Relaxed structures from a DFT study of 4H-SiC (P63mc) with Te on 6.25% of the C sites (3.0×10²¹ cm⁻³); periodic array of neutral dopants, site beside 4 Si (hexagonal), at the undoped r2SCAN lattice

They can include metastable forms, forms that only their symmetry keeps from distorting, and reference structures, such as a clean host or a free molecule. Many lattices were held, and may come from another functional.

A doped cell (15 C, 16 Si and 1 Te atoms), relaxed in r2SCAN on the undoped crystal's lattice:
32
Lattice="6.1556 0 0 -3.0778 5.3309 0 0 0 10.0772" pbc="T T T"
C 3.078 0.076 1.835
C 1.594 2.647 1.834
C 4.562 2.647 1.834
Te 0 0.014 1.92
Si 3.078 1.79 2.509
Si 0 2.241 2.698
Si -1.149 4.23 2.698
Si 1.149 4.23 2.698
C 3.078 1.79 4.424
C 0 1.801 4.508
C -1.529 4.45 4.508
C 1.529 4.45 4.508
Si 0 0.013 5.059
Si 3.078 0.018 5.082
Si -1.543 2.676 5.082
Si 1.543 2.676 5.082
C 0 0.013 6.947
C 3.078 0.012 6.931
C -1.538 2.679 6.931
C 1.538 2.679 6.931
Si 1.563 0.916 7.519
Si 4.593 0.916 7.519
Si 3.078 3.539 7.519
Si 0 3.567 7.56
C 1.572 0.921 9.373
C 4.584 0.921 9.373
C 3.078 3.53 9.373
C 0 3.567 9.448
Si 0 0.013 9.664
Si 3.078 0.016 10.063
Si -1.541 2.678 10.063
Si 1.541 2.678 10.063

A doped cell (Si16C15Te), relaxed in r2SCAN on the undoped crystal's lattice:
{"group": "P3m1", "cell": {"a": 6.156, "c": 10.077}, "sites": [["C", "1a", 0, 0, 0.1857], ["C", "1a", 0, 0, 0.6866], ["C", "1b", "1/3", "2/3", 0.9382], ["C", "3d", 0.0002, 0.5001, 0.699], ["C", "3d", 0.0066, 0.5033, 0.1801], ["C", "3d", 0.1622, 0.3244, 0.433], ["C", "3d", 0.3317, 0.1659, 0.9389], ["Si", "1a", 0, 0, 0.0006], ["Si", "1a", 0, 0, 0.4979], ["Si", "1b", "1/3", "2/3", 0.7555], ["Si", "1c", "2/3", "1/3", 0.2133], ["Si", "3d", 0.0046, 0.5023, 0.9955], ["Si", "3d", 0.0835, 0.5418, 0.5206], ["Si", "3d", 0.1661, 0.3321, 0.248], ["Si", "3d", 0.3321, 0.166, 0.7527], ["Te", "1c", "2/3", "1/3", 0.4445]]}
